Relaxed surfaces of Y5Hf3N8 (R-3m)

Miller indices refer to the conventional cell with roughly a = 6.6 Å, c = 16.4 Å. A slab's termination, or an adsorbate's site, needn't be the most stable one. Unless it was free, the lattice is the bulk crystal's, which may come from another functional.

A (01-12) slab with HfN4Y3 beyond the crystal's formula (Hf7N20Y13), relaxed in PBEsol:
40
Lattice="6.631 0 0 0 6.6683 0 0 0 24.8702" pbc="T T F"
Y 0 0.002 7.729
Y 3.316 3.342 7.733
N 1.735 1.593 7.764
N 4.896 1.593 7.764
Y 0 3.343 7.803
N 1.723 5.072 7.855
N 4.908 5.072 7.855
Hf 3.316 0.007 7.954
N 3.316 3.464 10.039
N 0 6.569 10.038
N 3.316 6.592 10.008
Y 1.644 1.702 10.134
Y 4.987 1.702 10.134
N 0 3.455 10.094
Hf 1.637 5.004 10.11
Hf 4.994 5.004 10.11
N 1.605 4.984 12.331
N 5.026 4.984 12.331
Y 0 0.037 12.435
Y 3.316 0.037 12.435
Hf 0 3.371 12.435
Y 3.316 3.371 12.435
N 1.605 1.759 12.539
N 5.026 1.759 12.539
Y 1.644 5.041 14.736
Y 4.987 5.041 14.736
N 0 0.174 14.833
Hf 1.637 1.739 14.76
Hf 4.994 1.739 14.76
N 0 3.288 14.776
N 3.316 3.278 14.831
N 3.316 0.15 14.862
Hf 3.316 0.067 16.917
N 1.723 1.67 17.015
N 4.908 1.67 17.015
Y 0 0.072 17.141
Y 0 3.399 17.067
Y 3.316 3.4 17.137
N 1.735 5.15 17.106
N 4.896 5.15 17.106

A (01-12) slab with Hf2N4Y2 beyond the crystal's formula (Hf8N20Y12), relaxed in PBEsol:
40
Lattice="6.631 0 0 0 6.6683 0 0 0 24.8463" pbc="T T F"
N 0 0.194 7.702
N 0 3.261 7.75
N 3.316 3.252 7.701
Y 1.66 5.065 7.744
Y 4.971 5.065 7.744
N 3.316 0.174 7.82
Hf 1.66 1.726 7.9
Hf 4.971 1.726 7.9
N 1.709 1.686 9.959
N 4.922 1.686 9.959
Hf 3.316 0.03 10.11
Y 0 0.055 10.109
Y 0 3.445 10.133
Y 3.316 3.429 10.109
N 1.718 5.135 10.077
N 4.913 5.135 10.077
N 3.316 6.666 12.328
Y 1.658 1.76 12.423
Y 4.973 1.76 12.423
N 3.316 3.541 12.423
Hf 1.658 5.094 12.423
Hf 4.973 5.094 12.423
N 0 6.648 12.423
N 0 3.522 12.518
Y 0 0.091 14.737
Y 3.316 0.075 14.713
Hf 0 3.49 14.736
Y 3.316 3.465 14.737
N 1.597 5.054 14.769
N 5.034 5.054 14.769
N 1.606 1.834 14.887
N 5.025 1.834 14.887
Hf 1.656 1.794 16.946
Hf 4.975 1.794 16.946
N 0 3.346 17.026
N 0 0.267 17.145
N 3.316 0.259 17.096
N 3.316 3.326 17.144
Y 1.655 5.123 17.102
Y 4.976 5.123 17.102

A (01-12) slab with Hf4N8Y2 beyond the crystal's formula (Hf16N40Y22), relaxed in PBEsol:
78
Lattice="9.4041 0 0 0.0527 9.4039 0 0 0 24.8463" pbc="T T F"
N 2.357 2.303 7.749
Y 4.888 2.26 7.694
Y 2.422 4.726 7.671
N 9.375 4.652 7.7
N 4.855 4.769 7.699
Y 9.378 7.21 7.687
N 4.56 9.285 7.742
N 0.276 0.162 7.752
N 7.002 6.848 7.81
N 2.463 7.142 7.834
Hf 2.395 0.038 7.901
Hf 9.386 2.312 7.881
N 7.218 2.564 7.925
Hf 7.125 4.729 7.903
Hf 4.847 7.148 7.865
N 4.726 7.101 9.939
N 9.395 2.387 9.954
N 7.131 4.688 9.998
N 2.429 4.83 10.038
N 2.457 9.369 10
Y 9.398 0.04 10.074
Y 4.824 0.051 10.065
Hf 7.102 2.336 10.09
Y 2.452 2.406 10.084
N 4.873 2.376 10.063
Y 4.773 4.729 10.068
Y 0.089 4.771 10.069
N 0.157 7.114 10.055
Hf 2.405 7.08 10.054
Y 7.161 7.168 10.095
N 7.111 0.16 10.335
N 2.384 7.04 12.321
Y 2.419 0.056 12.414
N 4.84 0.15 12.438
Y 0.079 2.416 12.423
Hf 4.781 2.416 12.423
N 7.06 2.363 12.366
N 4.723 4.683 12.408
N 0.162 4.85 12.406
Hf 2.443 4.761 12.389
Y 7.143 4.777 12.433
Hf 0.105 7.118 12.423
Y 4.807 7.118 12.423
N 9.453 9.387 12.44
Hf 7.119 0.072 12.458
N 2.503 2.47 12.481
N 7.231 7.197 12.526
N 2.451 4.673 14.511
N 7.133 0.003 14.809
Y 0.069 0.062 14.778
N 2.431 0.145 14.849
Y 4.789 0.104 14.778
Y 7.11 2.427 14.762
Hf 2.461 2.497 14.756
N 4.689 2.457 14.784
Y 0.164 4.793 14.772
Y 4.739 4.782 14.781
N 7.157 4.868 14.847
N 0.054 7.123 14.791
Y 2.454 7.069 14.751
Hf 7.21 7.156 14.792
N 0.167 2.446 14.892
N 4.889 7.136 14.907
Hf 2.438 0.104 16.943
N 2.344 2.269 16.922
Hf 7.167 4.795 16.945
Hf 0.176 2.521 16.966
Hf 4.768 7.089 16.981
N 7.151 7.095 17.012
N 2.613 7.389 17.036
N 4.707 0.064 17.147
N 0.188 0.181 17.147
N 7.205 2.53 17.097
N 9.286 4.671 17.094
N 5.055 4.952 17.104
Y 7.14 0.107 17.176
Y 4.674 2.573 17.152
Y 0.237 7.027 17.159

A (01-12) slab with Hf2N4Y6 beyond the crystal's formula (Hf14N36Y26), relaxed in PBEsol:
76
Lattice="6.631 0 0 0 13.3366 0 0 0 24.8702" pbc="T T F"
Y 3.316 3.465 7.72
Y 3.316 9.95 7.745
Y 0 13.275 7.706
Y 0 3.525 7.767
Y 0 6.712 7.756
N 1.737 8.258 7.77
N 4.894 8.258 7.77
Y 0 9.984 7.81
N 1.727 11.757 7.824
N 4.904 11.757 7.824
N 1.726 5.074 7.853
N 4.905 5.074 7.853
Hf 3.316 13.127 7.93
Hf 3.316 6.706 7.971
N 3.316 3.479 10.031
N 3.316 6.603 10.028
N 3.316 10.116 10.047
N 0 13.225 10.017
N 3.316 13.227 10.003
Y 1.647 1.709 10.141
Y 4.984 1.709 10.141
N 0 3.48 10.109
Hf 1.638 5.004 10.141
Hf 4.993 5.004 10.141
N 0 6.582 10.057
N 0 10.109 10.109
Hf 1.632 11.672 10.126
Hf 4.999 11.672 10.126
Y 1.644 8.37 10.152
Y 4.987 8.37 10.152
N 1.603 11.651 12.333
N 5.028 11.651 12.333
Y 0 0.035 12.415
Y 3.316 0.029 12.408
Hf 0 3.371 12.435
Y 3.316 3.371 12.435
N 1.601 4.983 12.366
N 5.03 4.983 12.366
Hf 0 10.04 12.435
Y 3.316 10.04 12.435
N 1.601 1.759 12.504
N 5.03 1.759 12.504
Y 0 6.708 12.455
Y 3.316 6.713 12.462
N 1.603 8.428 12.537
N 5.028 8.428 12.537
Hf 1.638 1.739 14.73
Hf 4.993 1.739 14.73
Y 1.647 5.034 14.729
Y 4.984 5.034 14.729
Hf 1.632 8.407 14.744
Hf 4.999 8.407 14.744
Y 1.644 11.71 14.718
Y 4.987 11.71 14.718
N 3.316 0.14 14.843
N 0 0.161 14.813
N 0 3.263 14.762
N 3.316 3.264 14.84
N 0 9.97 14.761
N 3.316 9.963 14.823
N 0 6.854 14.853
N 3.316 6.852 14.867
Hf 3.316 0.036 16.899
Hf 3.316 6.952 16.941
N 1.726 1.669 17.017
N 4.905 1.669 17.017
N 1.727 8.322 17.046
N 4.904 8.322 17.046
Y 0 0.031 17.115
Y 0 3.218 17.103
Y 3.316 3.278 17.15
Y 0 10.095 17.06
Y 3.316 10.13 17.125
N 1.737 11.821 17.1
N 4.894 11.821 17.1
Y 0 6.804 17.164

A (01-12) slab with Hf2N2Y6 beyond the crystal's formula (Hf14N34Y26), relaxed in PBEsol:
74
Lattice="6.6683 0 0 0 13.262 0 0 0 24.8702" pbc="T T F"
Y 3.375 3.306 7.736
Y 6.667 6.653 7.734
Y 3.374 9.955 7.746
Y 6.661 13.22 7.737
N 5.067 1.745 7.849
N 5.096 4.9 7.839
Y 3.508 6.633 7.771
N 1.577 11.484 7.759
N 5.074 11.534 7.845
Y 3.404 13.186 7.793
N 5.125 8.341 7.859
Hf 6.49 3.303 7.956
Hf 6.598 10.046 7.966
N 6.569 0 10.047
N 3.452 3.308 10.045
N 6.567 3.305 10.024
N 6.585 6.639 10.044
N 6.588 9.959 10.031
Hf 4.991 1.634 10.117
Y 1.71 4.987 10.133
Hf 5.004 4.998 10.119
N 3.473 6.638 10.121
Hf 5.023 8.26 10.117
N 3.467 9.947 10.05
Y 1.707 11.615 10.132
Hf 5.001 11.627 10.144
N 3.451 13.254 10.118
Y 1.699 1.652 10.158
Y 1.721 8.263 10.165
N 4.979 1.6 12.346
Y 0.037 0 12.435
Hf 3.371 0 12.435
Y 0.028 3.316 12.423
Y 3.368 3.318 12.425
N 4.979 5.032 12.366
Y 0.037 6.631 12.435
Hf 3.371 6.631 12.435
N 4.986 8.233 12.362
Y 0.046 9.946 12.447
Y 3.374 9.944 12.445
N 4.985 11.659 12.37
N 1.758 1.603 12.5
N 1.757 5.029 12.508
N 1.764 8.23 12.504
N 1.764 11.662 12.524
Hf 1.742 1.635 14.727
Y 5.036 1.647 14.738
Y 5.021 4.999 14.705
N 3.269 6.624 14.749
Y 5.033 8.275 14.737
Y 5.044 11.61 14.713
N 0.173 0 14.823
N 3.291 0.008 14.752
N 0.154 3.303 14.839
N 3.276 3.315 14.82
Hf 1.719 5.002 14.754
N 0.158 6.623 14.826
Hf 1.739 8.264 14.751
N 0.176 9.957 14.847
N 3.291 9.954 14.825
Hf 1.752 11.628 14.754
Hf 0.144 3.216 16.904
Hf 0.252 9.959 16.914
N 1.669 1.728 17.026
N 1.618 4.922 17.011
N 1.647 8.362 17.031
N 1.675 11.518 17.021
Y 0.081 0.042 17.133
Y 3.339 0.076 17.078
N 5.165 1.778 17.111
Y 3.368 3.307 17.125
Y 0.076 6.61 17.137
Y 3.234 6.629 17.099
Y 3.367 9.956 17.134
